Relaxed surfaces of V5GeB2 (I4/mcm)

Miller indices refer to the conventional cell with roughly a = 5.8 Å, c = 10.9 Å. A slab's termination, or an adsorbate's site, needn't be the most stable one. Unless it was free, the lattice is the bulk crystal's, which may come from another functional.

A (001) slab (8 B, 4 Ge and 20 V atoms), relaxed in r2SCAN+rVV10:
32
Lattice="5.7781 0 0 0 5.7781 0 0 0 25.3433" pbc="T T F"
Ge 0 0 7.293
V 1.885 1.048 8.563
V 4.73 1.885 8.563
V 1.048 3.893 8.563
V 3.893 4.73 8.563
V 0 0 9.97
B 3.553 0.649 9.958
B 0.649 2.225 9.958
V 2.889 2.889 9.98
B 5.129 3.553 9.958
B 2.225 5.129 9.958
V 1.912 0.984 11.42
V 4.794 1.912 11.42
V 0.984 3.867 11.42
V 3.867 4.794 11.42
Ge 0 0 12.663
Ge 2.889 2.889 12.68
V 3.873 0.977 13.923
V 0.977 1.905 13.923
V 4.801 3.873 13.923
V 1.905 4.801 13.923
V 0 0 15.363
B 2.24 0.664 15.386
B 5.114 2.24 15.386
V 2.889 2.889 15.374
B 0.664 3.538 15.386
B 3.538 5.114 15.386
V 3.937 1.004 16.781
V 1.004 1.841 16.781
V 4.774 3.937 16.781
V 1.841 4.774 16.781
Ge 2.889 2.889 18.05

A (001) slab (8 B, 4 Ge and 20 V atoms), relaxed in r2SCAN+rVV10 with the first 16 atoms held:
32
Lattice="5.7781 0 0 0 5.7781 0 0 0 24.103" pbc="T T F"
V 0 0 9.976
B 2.217 0.672 9.976
B 5.106 2.217 9.976
V 2.889 2.889 9.976
B 0.672 3.561 9.976
B 3.561 5.106 9.976
V 3.862 0.973 11.431
V 0.973 1.917 11.431
V 4.806 3.862 11.431
V 1.917 4.806 11.431
Ge 0 0 12.672
Ge 2.889 2.889 12.672
V 1.917 0.973 13.912
V 4.806 1.917 13.912
V 0.973 3.862 13.912
V 3.862 4.806 13.912
Ge 0 0 7.271
Ge 2.889 2.889 7.271
V 3.915 1.026 8.541
V 1.026 1.863 8.541
V 4.752 3.915 8.541
V 1.863 4.752 8.541
V 0 0 15.384
B 3.547 0.657 15.384
B 0.657 2.232 15.384
V 2.889 2.889 15.384
B 5.121 3.547 15.384
B 2.232 5.121 15.384
V 1.87 1.019 16.78
V 4.76 1.87 16.78
V 1.019 3.908 16.78
V 3.908 4.76 16.78

A (105) slab (24 B, 12 Ge and 60 V atoms), relaxed in r2SCAN+rVV10 with the first 37 atoms held:
96
Lattice="5.7781 0 0 -2.889 15.4185 0 0 0 27.7199" pbc="T T F"
B 0.672 0.435 11.569
V -1.917 11.472 11.651
Ge 2.889 7.42 11.839
V 3.862 3.369 12.028
B 0.672 14.406 12.11
V 1.917 9.649 12.331
V 2.889 13.776 12.345
V 0.973 2.484 12.358
B -0.672 13.146 12.58
V -0.973 8.765 12.661
Ge 0 4.713 12.85
V 4.806 0.662 13.038
B 2.217 11.699 13.12
V 0.973 6.943 13.342
V 0 11.069 13.355
V -0.973 15.196 13.368
B 3.561 10.44 13.59
V 3.862 6.058 13.672
Ge 2.889 2.007 13.86
V 0.973 13.374 14.048
B 0.672 8.992 14.13
V 1.917 4.236 14.352
V 2.889 8.363 14.365
V -1.917 12.49 14.378
B -0.672 7.733 14.6
V 4.806 3.352 14.682
Ge 2.889 14.719 14.87
B 2.217 6.286 15.14
V 1.917 10.667 15.059
V 0.973 1.529 15.362
V 0 5.656 15.375
V -0.973 9.783 15.389
B 3.561 5.027 15.61
V 3.862 0.645 15.692
Ge 0 12.012 15.88
V 0.973 7.961 16.069
B 0.672 3.579 16.151
V 4.003 7.556 7.455
V 0.95 6.873 7.738
B 3.552 9.594 8.092
V 0.004 9.051 8.258
V 4.808 5.023 8.4
B 2.259 8.504 8.486
V 1.851 4.241 8.678
Ge 2.877 0.183 8.79
V -1.264 11.224 9.007
B -0.645 7.057 9.183
V 2.895 6.438 9.326
V 3.935 2.349 9.355
V 2.147 10.476 9.484
B 0.668 5.846 9.622
V 0.996 1.573 9.652
Ge 2.82 12.895 9.662
B 3.54 4.387 10.101
V 3.905 8.728 10.063
V 0.006 3.776 10.34
V 0.988 7.898 10.362
V 1.84 15.056 10.357
B 2.238 3.154 10.547
V -1.035 14.236 10.626
Ge 0.033 10.148 10.796
B 5.115 1.684 11.105
V -0.985 6.059 11.064
V 2.883 1.084 11.34
V 1.923 5.187 11.38
V 1.024 12.339 11.358
V 2.886 2.934 16.363
V 3.912 7.094 16.358
V -0.97 14.242 16.357
B 5.123 2.328 16.62
V 1.902 13.369 16.662
Ge 2.918 9.281 16.918
V 1.848 5.203 17.085
B 2.233 0.856 17.193
V 0.002 0.227 17.383
V 4.734 4.377 17.356
V -1.9 11.522 17.352
V 1.011 10.69 17.648
B 0.659 15.05 17.63
V 1.018 2.474 18.095
Ge -0.073 6.532 18.052
B -2.233 13.569 18.111
V -0.757 8.934 18.223
V 3.931 1.717 18.381
V -0.001 12.96 18.389
B 2.242 12.341 18.538
V 1.641 8.171 18.699
Ge 2.877 3.887 18.919
V -1.025 15.142 19.067
B -0.636 10.887 19.226
V 1.879 14.354 19.35
V 2.89 10.353 19.457
B 0.666 9.8 19.606
Ge 0.002 1.123 19.936
V -1.929 12.506 19.975
V 1.104 11.821 20.263

A (103) slab (16 B, 8 Ge and 40 V atoms), relaxed in r2SCAN+rVV10 with the first 23 atoms held:
64
Lattice="5.7781 0 0 -2.889 10.2073 0 0 0 26.7275" pbc="T T F"
V 1.917 2.791 11.319
B 2.217 10.032 11.45
V 4.806 1.989 11.817
Ge 0 4.272 11.858
V -0.973 6.554 11.899
B -0.672 8.72 12.266
V 1.917 5.753 12.398
V 2.889 8.149 12.621
V 0.973 0.338 12.845
B 0.672 7.578 12.976
V 0.973 9.744 13.343
Ge 2.889 1.819 13.384
V 3.862 4.101 13.425
B 3.561 6.266 13.792
V 0.973 3.3 13.924
V 0 5.696 14.147
V -0.973 8.092 14.371
B 2.217 5.125 14.502
V 1.917 7.291 14.869
Ge 2.889 9.573 14.91
V 4.806 1.648 14.951
B -0.672 3.813 15.318
V 1.917 0.847 15.45
Ge -0.042 1.496 7.243
V 1.135 3.666 7.463
B 0.658 5.76 7.773
V 3.836 3.021 7.874
V 2.894 5.27 8.025
V 1.654 7.521 8.342
B -0.626 4.74 8.351
Ge -0.102 9.239 8.612
V 1.849 1.305 8.886
V -0.782 6.849 8.952
V 4.724 0.503 9.316
B 2.241 3.447 9.282
V 0.003 2.866 9.58
B 3.553 2.297 9.929
V 1.007 5.23 9.858
V 3.892 4.463 10.296
Ge 2.914 6.739 10.311
V -1.871 8.994 10.411
B 0.642 0.95 10.725
V 0.96 8.197 10.803
V 2.879 0.398 11.078
V 2.883 3.241 15.707
B 0.65 2.684 16.026
V 3.847 5.656 15.979
V 1.017 4.84 16.381
Ge 0.037 7.106 16.47
V 0.996 9.39 16.465
B 3.55 1.349 16.818
V -1.877 8.628 16.914
V -0.004 0.785 17.198
V 4.746 3.121 17.405
B 2.249 0.205 17.476
V 2.136 7.001 17.832
V 1.838 2.32 17.857
Ge 2.796 4.581 18.201
V -1.259 6.345 18.415
B 2.251 9.122 18.42
V 3.86 0.65 18.845
V 0.002 8.647 18.762
B -2.224 8.13 19.006
V 1.102 0.029 19.262

A (112) slab (16 B, 8 Ge and 40 V atoms), relaxed in r2SCAN+rVV10 with the first 26 atoms held:
64
Lattice="6.7648 0 0 0 8.1714 0 0 0 27.1834" pbc="T T F"
V 3.393 2.043 11.231
V 6.201 0.667 11.633
V 6.201 3.418 11.633
B 1.17 2.043 11.754
V 2.587 6.129 12.295
Ge 3.978 0 12.512
Ge 3.978 4.086 12.512
B 0.596 5.178 12.512
B 0.596 7.079 12.512
V 5.37 6.129 12.729
B 0.022 2.043 13.269
V 1.756 0.667 13.391
V 1.756 3.418 13.391
V 4.564 2.043 13.793
V 6.127 0 14.14
V 6.127 4.086 14.14
V 0.925 6.129 14.487
V 3.733 4.753 14.889
V 3.733 7.504 14.889
B 5.467 6.129 15.011
V 0.119 2.043 15.551
Ge 1.511 0 15.768
B 4.893 1.093 15.768
B 4.893 2.993 15.768
Ge 1.511 4.086 15.768
V 2.902 2.043 15.985
V 2.851 2.043 7.467
V 4.243 0.113 7.692
V 4.243 3.973 7.692
V 5.692 6.129 8.321
V 2.001 4.617 8.382
V 2.001 7.64 8.382
B 3.542 6.129 8.494
Ge 6.5 0.102 9.091
Ge 6.5 3.984 9.091
V 5.033 2.043 9.243
B 3.108 1.064 9.336
B 3.108 3.021 9.336
V 1.151 2.043 9.534
B 2.483 6.129 9.988
V 4.267 4.764 10.103
V 4.267 7.493 10.103
V 0.202 6.129 10.481
V 1.827 4.089 10.881
V 1.827 8.168 10.881
B 4.319 6.129 16.485
V 6.051 4.763 16.676
V 6.051 7.495 16.676
V 2.067 6.129 17.013
V 3.658 0 17.395
V 3.658 4.086 17.395
V 5.248 2.043 17.795
V 1.26 0.579 18.209
B 3.008 2.043 18.156
V 1.26 3.507 18.209
V 4.429 6.129 18.672
V 0.391 6.129 18.916
B 2.433 5.233 18.982
B 2.433 7.024 18.982
Ge 5.777 0.022 19.195
Ge 5.777 4.064 19.195
B 1.958 2.043 19.57
V 3.431 0.61 19.734
V 3.431 3.476 19.734
